Relaxed structures: Ge0.875Sn0.125/Si0.21875Ge0.65625Sn0.125 on Ge0.875Sn0.125(001)

Each layer is strained to the substrate's lattice, and an alloy is one quasirandom cell.

Bulk Si0.21875Ge0.65625Sn0.125, strained in its (001) plane (21 Ge, 7 Si and 4 Sn atoms), relaxed in r2SCAN+rVV10:
32
Lattice="8.1473 0 0 0 8.1473 0 0 0 11.3521" pbc="T T T"
Ge 8.133 0.002 0.715
Ge 0.018 4.073 0.697
Ge 4.1 0.034 0.901
Ge 4.062 4.041 0.881
Ge 2.003 -0.001 2.182
Ge 1.991 4.07 2.184
Ge 6.161 4.086 2.163
Si 6.152 8.134 2.162
Ge 1.931 2.036 3.515
Ge 6.222 2.005 3.485
Ge 2.049 6.105 3.621
Ge 6.104 6.139 3.589
Ge 0.009 2.005 4.966
Sn 4.07 2.06 4.954
Si 4.085 6.085 5.016
Ge 8.141 6.137 5.002
Si 0.007 0.018 6.331
Ge 8.126 4.051 6.343
Si 4.088 4.16 6.437
Ge 4.056 8.06 6.42
Ge 6.173 0.095 7.698
Si 6.118 3.98 7.694
Ge 1.963 0.013 7.772
Ge 2.017 4.067 7.775
Si 1.951 2.035 9.136
Si 6.194 2.065 9.093
Sn 6.205 6.085 9.137
Ge 1.936 6.119 9.17
Sn 4.083 2.031 10.592
Ge 8.138 2.044 10.572
Ge 0.075 6.11 10.707
Sn 3.996 6.118 10.726

A superlattice of the two layers (77 Ge, 9 Si and 10 Sn atoms), relaxed in r2SCAN:
96
Lattice="8.1473 0 0 0 8.1473 0 0 0 34.3398" pbc="T T T"
Ge 8.123 4.116 0.716
Ge 8.14 8.105 0.749
Ge 4.105 4.203 0.764
Ge 4.09 8.021 0.798
Ge 2.021 4.128 2.094
Ge 6.134 4.12 2.187
Ge 2.022 8.091 2.159
Ge 6.135 8.096 2.196
Ge 1.968 2.064 3.43
Ge 6.189 2.035 3.532
Ge 2.03 6.077 3.605
Ge 6.124 6.106 3.666
Ge 0.055 2.057 4.958
Sn 4.03 2.05 4.995
Ge 0.029 6.089 5.03
Ge 4.051 6.08 5.056
Ge 0.107 0.005 6.358
Ge 0.028 4.069 6.445
Ge 3.952 8.07 6.476
Ge 4.057 4.13 6.561
Sn 6.138 0.057 7.859
Ge 6.15 4.033 7.872
Ge 1.992 8.116 7.94
Ge 2.006 4.097 7.951
Ge 1.954 2.034 9.311
Ge 6.206 2.133 9.387
Ge 2.011 6.105 9.425
Sn 6.116 6.033 9.512
Ge 0.029 2.058 10.849
Sn 4.057 2.054 10.853
Ge 0.106 6.093 10.95
Ge 3.953 6.089 10.964
Ge 0.023 0.004 12.283
Ge 0.051 4.07 12.326
Ge 4.023 4.128 12.43
Ge 4.05 8.087 12.384
Ge 6.143 4.097 13.722
Ge 6.141 8.119 13.713
Ge 2.004 -0.001 13.765
Ge 2.002 4.071 13.828
Ge 6.198 2.031 15.088
Ge 1.944 2.015 15.175
Ge 2.018 6.127 15.206
Ge 6.129 6.111 15.164
Sn 4.095 2.024 16.622
Ge 8.121 2.018 16.63
Ge 4.089 6.116 16.593
Ge 8.132 6.122 16.587
Ge 8.133 4.109 17.992
Ge 8.104 8.101 18.045
Ge 4.083 4.171 18.084
Ge 4.114 8.042 18.112
Ge 2.008 4.127 19.422
Ge 2.023 8.085 19.438
Ge 6.137 4.118 19.452
Si 6.122 8.092 19.463
Ge 1.96 2.038 20.717
Ge 6.185 2.002 20.742
Ge 2.053 6.099 20.935
Ge 6.096 6.133 20.917
Ge 0.019 2.005 22.19
Sn 4.054 2.063 22.237
Si 4.081 6.08 22.332
Ge 8.142 6.135 22.307
Si 0.014 0.033 23.606
Ge 8.13 4.036 23.622
Si 4.085 4.153 23.74
Ge 4.053 8.066 23.718
Ge 6.18 0.103 24.988
Si 6.123 3.973 24.987
Ge 1.959 0.021 25.069
Ge 2.015 4.062 25.075
Si 1.95 2.036 26.438
Si 6.197 2.068 26.392
Sn 6.208 6.086 26.436
Ge 1.936 6.121 26.47
Sn 4.084 2.034 27.89
Ge 8.14 2.051 27.874
Ge 0.079 6.11 28.02
Sn 3.996 6.125 28.041
Ge 8.138 0.016 29.37
Ge 0.025 4.067 29.37
Ge 4.058 4.033 29.545
Ge 4.099 0.052 29.57
Si 6.163 0.002 30.819
Ge 6.158 4.081 30.826
Ge 1.995 0.026 30.858
Ge 1.996 4.054 30.875
Ge 6.233 2.005 32.171
Ge 6.106 6.149 32.227
Ge 1.927 2.034 32.261
Ge 2.053 6.119 32.27
Si 4.095 6.125 33.644
Ge 8.137 6.122 33.634
Sn 4.105 2.027 33.67
Ge 8.126 2.027 33.719
